Relaxed surfaces of Ca2MoO5 (C2)

Miller indices refer to the conventional cell with roughly a = 10.6 Å, b = 4.4 Å, c = 6.5 Å, beta = 124.6°. A slab's termination, or an adsorbate's site, needn't be the most stable one. Unless it was free, the lattice is the bulk crystal's, which may come from another functional.

A (110) slab (6 Ca, 3 Mo and 15 O atoms), relaxed in r2SCAN with the first 8 atoms held:
24
Lattice="5.6407 0 0 -2.2763 5.5035 0 0 0 25.4304" pbc="T T F"
O -0.99 3.546 11.383
Ca 3.52 1.449 11.456
O 1.303 4.742 11.946
O 0.037 1.335 12.298
Mo 0.522 3.129 12.467
O 2.255 2.577 13.037
Ca 3.381 4.677 12.976
O -0.159 3.546 14.047
O 0.701 2.439 7.513
Ca 5.303 0.393 7.707
O 3.067 3.655 7.906
O 1.861 0.277 8.237
Mo 2.209 2.124 8.531
O 3.969 1.533 9.076
Ca -0.523 3.64 9.174
O 1.556 2.53 10.104
O 2.892 4.662 15.168
Ca 1.753 2.626 15.445
O 1.795 0.397 15.707
O 3.872 2.532 16.281
Mo -1.234 4.327 16.433
Ca 3.913 0.312 16.68
O 0.466 3.84 16.932
O 3.552 4.944 17.811

A (001) slab (6 Ca, 3 Mo and 15 O atoms), relaxed in r2SCAN:
24
Lattice="4.3395 0 0 -2.1698 5.2067 0 0 0 29.0482" pbc="T T F"
O 2.043 4.479 7.559
Ca 2.197 2.288 7.972
O 0.021 1.796 8.481
Mo 0.282 0.014 9.165
O 2.057 0.043 9.168
O 2.204 3.453 9.92
Ca 0.029 3.006 10.597
O -0.125 0.704 10.869
O -0.104 2.957 12.835
Ca -0.001 0.664 13.141
O 2.164 0.194 13.844
Mo 0.286 3.645 14.524
O 2.055 3.645 14.524
O -0.006 1.889 15.205
Ca 2.169 1.419 15.907
O -0.104 4.332 16.213
O 2.045 1.379 18.179
Ca 0.029 4.284 18.452
O 2.204 3.837 19.128
O -0.113 2.04 19.88
Mo 2.452 2.069 19.883
O 2.191 0.287 20.567
Ca 2.197 5.002 21.076
O 2.043 2.811 21.49

A (111) slab (8 Ca, 4 Mo and 20 O atoms), relaxed in r2SCAN with the first 11 atoms held:
32
Lattice="5.6407 0 0 1.6952 7.5872 0 0 0 25.8662" pbc="T T F"
Ca 5.657 5.614 11.239
Ca 5.796 2.062 11.579
Mo 2.798 4.023 11.591
O 2.314 2.394 12.362
O 4.531 3.839 12.363
O 2.117 5.187 12.737
O 0.215 0.411 13.129
O 5.258 6.683 13.256
Ca 2.293 0.882 14.048
Ca 4.127 4.917 14.389
Mo 6.769 6.878 14.401
O 5.339 1.906 7.421
O 2.825 0.944 7.737
Ca 1.563 2.602 8.55
Mo 4.393 1.108 8.708
Ca 3.493 6.836 8.914
O 5.82 6.918 9.258
O 0.528 0.925 9.638
O 3.782 2.31 9.872
O 3.598 5.139 10.272
O 1.286 3.841 10.404
O 6.281 5.236 15.124
O 2.849 6.688 15.177
O 4.386 0.424 15.538
O 4.129 3.24 15.795
O 1.814 1.946 15.951
Ca 6.229 3.626 16.718
Ca 0.774 0.352 17.167
Mo 3.371 2.225 17.242
O 2.813 0.647 17.923
O 5.089 2.059 17.897
O 2.518 3.485 18.102

A (010) slab (10 Ca, 5 Mo and 25 O atoms), relaxed in r2SCAN with the first 16 atoms held:
40
Lattice="6.4504 0 0 0.5662 8.5915 0 0 0 25.8553" pbc="T T F"
O 1.784 0.39 11.85
O 3.508 4.296 11.836
O 5.233 8.201 11.85
O 6.017 1.834 11.948
O 0.999 6.758 11.948
Ca 3.638 1.686 11.955
Ca 3.378 6.905 11.955
Mo 0 0 12.236
O 0 0 14.006
O 1.725 3.905 14.019
O 5.292 4.686 14.019
O 3.941 2.462 14.118
Ca 6.32 2.609 14.124
Ca 0.696 5.982 14.124
O 3.075 6.13 14.118
Mo 3.508 4.296 14.406
O 1.791 0.428 7.406
O 5.225 8.164 7.406
O 5.954 1.78 7.614
O 1.062 6.812 7.614
Ca 3.688 1.598 7.707
Ca 3.329 6.993 7.707
Mo 0 0 7.896
O 1.786 3.917 9.476
O 5.231 4.675 9.476
O 0 0 9.651
O 3.942 2.462 9.743
O 3.075 6.129 9.743
Ca 6.351 2.587 9.822
Ca 0.665 6.005 9.822
Mo 3.508 4.296 10.089
O 3.508 4.296 16.147
O 5.97 1.757 16.171
O 1.047 6.834 16.171
O 1.834 0.436 16.318
Ca 3.711 1.632 16.311
Ca 3.305 6.959 16.311
O 5.182 8.156 16.318
Mo 0 0 16.714
O 0 0 18.41
